Relaxed surfaces of CsTeAg (P-1)

Miller indices refer to the conventional cell with roughly a = 9.7 Å, b = 9.8 Å, c = 9.7 Å, alpha = 110.6°, beta = 109.7°, gamma = 109.1°. A slab's termination, or an adsorbate's site, needn't be the most stable one. Unless it was free, the lattice is the bulk crystal's, which may come from another functional.

A (010) slab (12 Ag, 12 Cs and 12 Te atoms), relaxed in r2SCAN+rVV10:
36
Lattice="9.6424 0 0 -3.2626 9.1116 0 0 0 30.2444" pbc="T T F"
Te 8.53 1.517 8.199
Cs 1.231 4.473 8.59
Cs 4.968 0.127 8.823
Te -1.502 7.098 8.892
Ag 5.447 8.069 9.544
Ag 1.26 0.74 9.671
Cs 6.012 4.207 9.893
Ag 8.387 1.628 10.85
Te 3.46 6.812 10.993
Te 2.884 2.274 11.265
Ag -1.911 7.519 11.475
Ag 5.108 8.348 12.552
Cs 0.562 4.962 12.717
Ag 0.929 1.035 12.777
Te 7.913 2.052 13.43
Cs 1.404 9.016 13.593
Cs 4.834 4.534 13.783
Te -2.222 7.519 14.13
Te 2.148 5.914 16.115
Cs 4.734 8.899 16.461
Cs -1.478 4.417 16.652
Te 4.918 2.27 16.814
Ag 2.259 3.286 17.468
Cs -0.637 8.471 17.528
Ag 4.46 5.085 17.692
Ag 1.837 5.914 18.77
Te 0.304 2.047 18.98
Te 6.108 6.621 19.252
Ag 4.443 2.693 19.394
Cs 6.818 0.114 20.351
Ag 1.928 3.581 20.573
Ag 4.12 5.364 20.7
Cs 7.862 4.194 21.422
Te 1.428 6.335 21.353
Cs -1.306 8.96 21.655
Te 4.3 2.804 22.045

A (10-1) slab (12 Ag, 12 Cs and 12 Te atoms), relaxed in r2SCAN+rVV10:
36
Lattice="9.5212 0 0 3.2498 9.1866 0 0 0 31.9641" pbc="T T F"
Cs 8.044 0.722 8.008
Te 2.208 0.632 9.336
Cs 7.208 6.479 9.714
Te 10.801 6.91 10.336
Ag 3.695 8.06 10.32
Cs 3.641 3.862 10.658
Te 7.356 2.783 10.947
Ag 9.904 1.824 11.144
Ag 7.392 0.165 11.807
Ag 5.482 9.137 12.259
Ag 2.818 7.345 12.903
Te 5.389 6.46 13.005
Cs 9.095 5.27 13.349
Te 2.105 2.351 13.754
Ag 9.392 0.895 13.874
Cs 5.89 2.885 14.483
Te 10.581 8.594 14.725
Cs 6.751 8.472 15.848
Cs 2.977 5.409 16.116
Te 8.668 5.286 17.24
Cs 10.109 1.809 17.482
Ag 6.607 3.799 18.09
Te 4.373 2.343 18.211
Cs 10.155 8.61 18.615
Te 4.339 7.42 18.96
Ag 6.91 6.535 19.061
Ag 4.246 4.744 19.705
Ag 8.608 4.53 20.157
Ag 6.096 2.87 20.82
Te 8.644 1.911 21.017
Cs 2.837 0.832 21.306
Ag 6.033 5.821 21.644
Te 8.448 6.971 21.628
Cs 12.041 7.402 22.25
Te 4.27 4.062 22.628
Cs 7.955 3.972 23.956

A (11-2) slab (18 Ag, 18 Cs and 18 Te atoms), relaxed in r2SCAN+rVV10:
54
Lattice="9.5212 0 0 0.0213 15.7951 0 0 0 30.1774" pbc="T T F"
Te 7.362 2.894 8.301
Ag 7.324 0.282 8.805
Cs 3.535 3.919 8.976
Cs 7.002 6.552 9.295
Ag 0.1 1.992 9.359
Cs 9.225 10.452 9.714
Te 7.391 13.74 10.106
Te 1.175 6.845 10.151
Ag 0.045 15.175 10.504
Ag 3.35 8.317 10.635
Te 5.573 9.769 10.838
Te 2.073 1.037 10.932
Cs 3.661 13.187 10.868
Cs 5.942 1.206 11.859
Cs 8.998 4.024 12.115
Te 5.328 4.949 12.291
Ag 2.823 6 12.379
Ag 1.155 8.249 12.694
Ag 5.409 7.67 12.776
Ag 3.739 9.954 13.084
Te 1.207 10.973 13.094
Cs 6.991 12.058 13.61
Cs 0.67 14.639 14.038
Cs 2.953 2.664 14.441
Te 1.081 6.097 14.758
Ag 3.217 7.664 14.771
Te 4.394 14.759 14.761
Ag 6.511 0.408 15.407
Te 8.647 1.975 15.419
Te 5.355 9.109 15.417
Cs 6.775 5.409 15.737
Cs 9.08 9.229 16.139
Cs 2.758 11.809 16.567
Te 8.543 12.894 17.084
Ag 6.011 13.913 17.094
Ag 4.319 0.403 17.402
Ag 8.595 15.618 17.483
Ag 6.905 2.073 17.799
Te 4.4 3.123 17.886
Cs 0.73 4.048 18.062
Cs 3.786 6.866 18.318
Te 7.655 7.036 19.245
Cs 6.088 10.681 19.31
Te 4.176 14.098 19.339
Ag 6.399 15.551 19.543
Ag 0.183 8.693 19.673
Te 8.553 1.228 20.026
Te 2.358 10.128 20.071
Cs 0.524 13.415 20.463
Ag 0.107 6.081 20.818
Cs 2.726 1.521 20.882
Cs 6.193 4.153 21.202
Ag 2.404 7.791 21.372
Te 2.366 5.179 21.876

A (01-1) slab (12 Ag, 12 Cs and 12 Te atoms), relaxed in r2SCAN+rVV10:
36
Lattice="9.6424 0 0 -3.1879 8.9717 0 0 0 31.6941" pbc="T T F"
Cs 0.051 1.666 7.86
Te -2.031 7.102 9.096
Cs 5.12 4.301 9.397
Te 6.754 1.101 9.969
Ag 5.349 8.088 10.421
Cs 1.507 6.84 10.53
Ag 1.725 0.273 10.655
Te 1.753 2.937 11.048
Ag 8.8 1.955 11.616
Ag -2.326 6.899 12.057
Te 4.677 6.016 12.662
Cs 4.959 2.083 13.131
Ag 5.096 8.566 13.298
Ag 1.203 0.934 13.35
Te -0.29 7.797 13.688
Cs 1.639 4.542 14.556
Te 8.554 1.892 14.67
Cs 6.96 5.369 15.575
Cs 2.687 8.186 16.119
Te 4.28 2.691 17.024
Cs 1.553 0.041 17.138
Te 0.294 5.758 18.006
Ag 1.988 3.649 18.344
Ag 4.551 4.989 18.396
Cs 7.875 2.5 18.563
Te 4.969 7.539 19.032
Ag 2.33 6.656 19.638
Ag 4.034 2.628 20.078
Te 1.439 1.646 20.646
Ag 1.467 4.31 21.039
Cs -1.503 6.715 21.164
Ag 4.297 5.467 21.273
Te 6.08 3.482 21.725
Cs 7.715 0.282 22.297
Te 2.035 6.453 22.598
Cs 3.141 2.917 23.834

A (001) slab (12 Ag, 12 Cs and 12 Te atoms), relaxed in r2SCAN+rVV10:
36
Lattice="9.6424 0 0 3.1919 9.2068 0 0 0 30.0146" pbc="T T F"
Te 1.846 0.793 8.231
Cs 6.936 6.302 8.239
Cs 1.812 4.642 8.577
Te 10.022 8.055 9.067
Ag 8.8 0.766 9.278
Ag 4.45 8.084 9.99
Cs 5.053 1.903 10.111
Te 8.607 3.396 10.775
Ag 1.339 1.611 10.952
Te 4.278 5.767 11.319
Ag 11.538 7.573 11.258
Ag 8.433 1.144 12.221
Cs 7.85 7.021 12.334
Ag 4.095 8.301 12.892
Te 2.85 1.009 13.162
Cs 11.152 4.573 13.651
Cs 5.891 3.339 13.898
Te 11.069 8.435 14.003
Te 8.145 5.513 16.012
Cs 0.489 1.402 16.117
Cs 4.87 0.168 16.364
Te 3.53 3.732 16.853
Ag 5.477 5.647 17.123
Cs 11.364 6.927 17.681
Ag 7.589 3.597 17.794
Te 5.294 8.181 18.695
Ag 7.676 6.375 18.757
Ag 5.041 3.13 19.062
Te 7.415 1.344 19.24
Cs 1.327 2.837 19.903
Ag 5.121 5.864 20.024
Ag 7.222 3.975 20.737
Te 9.192 5.893 20.947
Cs 4.568 0.099 21.438
Te 4.534 3.948 21.783
Cs 12.279 7.646 21.776

A (100) slab (12 Ag, 12 Cs and 12 Te atoms), relaxed in r2SCAN+rVV10:
36
Lattice="9.6781 0 0 -3.434 9.1193 0 0 0 30.3578" pbc="T T F"
Te 8.51 1.551 8.149
Cs 1.314 4.331 8.377
Cs 1.729 9.011 8.789
Ag 5.654 8.275 9.33
Te -1.507 6.73 9.395
Cs 6.041 3.745 10.048
Ag 1.951 0.017 10.533
Ag -0.294 1.905 10.695
Te 3.72 6.643 10.873
Te 2.558 2.418 11.487
Ag 6.531 7.107 11.76
Ag 4.31 9.01 11.952
Cs 0.386 5.369 12.574
Ag 0.684 0.799 13.108
Te 7.849 2.287 13.173
Cs 4.485 0.149 13.869
Cs 4.667 4.62 14.083
Te -2.323 7.486 14.328
Te 1.883 6.153 16.029
Cs 4.571 9.019 16.275
Cs -1.492 4.372 16.489
Te 4.822 2.233 17.185
Ag 2.309 3.721 17.25
Cs -0.826 8.271 17.784
Ag 4.927 4.629 18.406
Ag 2.707 6.532 18.598
Te 0.436 2.102 18.871
Te 5.518 6.997 19.485
Ag 3.287 2.615 19.663
Ag 1.042 4.503 19.824
Cs 6.631 0.775 20.31
Ag 3.584 5.365 21.028
Te 1.066 6.91 20.963
Cs 7.509 4.629 21.569
Cs 1.679 0.19 21.981
Te 4.162 2.97 22.208

A (1-11) slab (12 Ag, 12 Cs and 12 Te atoms), relaxed in r2SCAN+rVV10 with the first 16 atoms held:
36
Lattice="11.0522 0 0 -0.0468 11.2415 0 0 0 26.3287" pbc="T T F"
Te 6.124 4.696 11.1
Ag 1.052 1.25 11.741
Ag 9.51 10.657 11.863
Cs 2.764 6.307 12.006
Cs 6.338 8.384 12.153
Te 3.369 10.934 12.429
Te 10.094 7.87 12.547
Ag 1.075 9.602 12.579
Ag 9.931 1.639 13.75
Te 0.911 3.371 13.781
Te 7.636 0.307 13.9
Cs 4.668 2.857 14.176
Cs 8.241 4.935 14.323
Ag 1.495 0.584 14.465
Ag 9.953 9.991 14.588
Te 4.882 6.546 15.229
Ag 3.897 7.478 8.118
Te 6.11 8.992 8.142
Te 1.867 5.781 8.23
Cs 9.927 8.36 8.612
Cs 2.754 10.97 8.623
Ag 6.364 6.592 9.243
Ag 4.1 4.792 9.305
Te 10.408 0.732 9.642
Cs 6.635 1.05 10.193
Cs 10.107 4.359 10.447
Cs 0.899 6.883 15.882
Cs 4.37 10.191 16.136
Te 0.598 10.51 16.686
Ag 6.906 6.449 17.023
Ag 4.641 4.649 17.086
Cs 8.252 0.271 17.705
Cs 1.079 2.882 17.717
Te 9.138 5.46 18.099
Te 4.896 2.25 18.186
Ag 7.109 3.763 18.211

A (02-1) slab (18 Ag, 18 Cs and 18 Te atoms), relaxed in r2SCAN+rVV10 with the first 30 atoms held:
54
Lattice="9.6424 0 0 -0.0747 15.5647 0 0 0 32.0022" pbc="T T F"
Cs 3.719 12.718 12.429
Ag 1.934 8.921 12.592
Te 6.079 9.709 12.707
Te 4.934 4.789 12.817
Ag 2.267 5.961 12.793
Cs 8.053 12.908 13.618
Cs 7.966 2.494 13.781
Ag 4.109 9.441 14.607
Te 1.442 10.613 14.582
Te 0.297 5.693 14.693
Ag 4.442 6.481 14.807
Te 5.337 15.249 14.915
Cs 2.657 2.684 14.97
Ag 1.899 7.803 15.311
Cs 7.848 8.834 15.867
Cs 1.715 14.27 16.135
Ag 7.665 15.3 16.691
Cs 6.982 4.855 17.032
Te 4.226 7.854 17.087
Ag 5.196 1.058 17.195
Te 9.341 1.845 17.309
Te 8.122 12.49 17.42
Ag 5.455 13.662 17.395
Cs 1.673 5.044 18.221
Cs 1.511 10.195 18.384
Ag 7.371 1.577 19.209
Te 4.704 2.749 19.185
Te 3.485 13.394 19.296
Ag 7.63 14.182 19.41
Cs 5.845 10.385 19.573
Te 1.584 12.848 8.209
Ag 8.715 13.597 8.733
Cs 4.376 10.494 9.128
Te 6.366 14.055 9.923
Te 2.126 7.515 10.344
Ag 1.384 14.357 10.335
Cs 9.161 10.555 10.444
Cs 4.191 1.539 10.612
Ag 8.419 15.263 11.097
Cs 8.156 6.6 11.6
Ag 4.459 7.601 12.04
Te 1.069 0.259 12.524
Te 8.569 7.279 19.478
Ag 5.105 15.502 19.962
Cs 1.483 0.939 20.402
Ag 1.145 7.84 20.905
Cs 5.447 5.999 21.39
Cs 0.402 12.549 21.558
Te 7.512 0.023 21.659
Ag 8.18 8.746 21.667
Te 3.198 9.048 22.079
Cs 5.188 12.609 22.874
Ag 0.848 9.506 23.269
Te 7.979 10.255 23.794
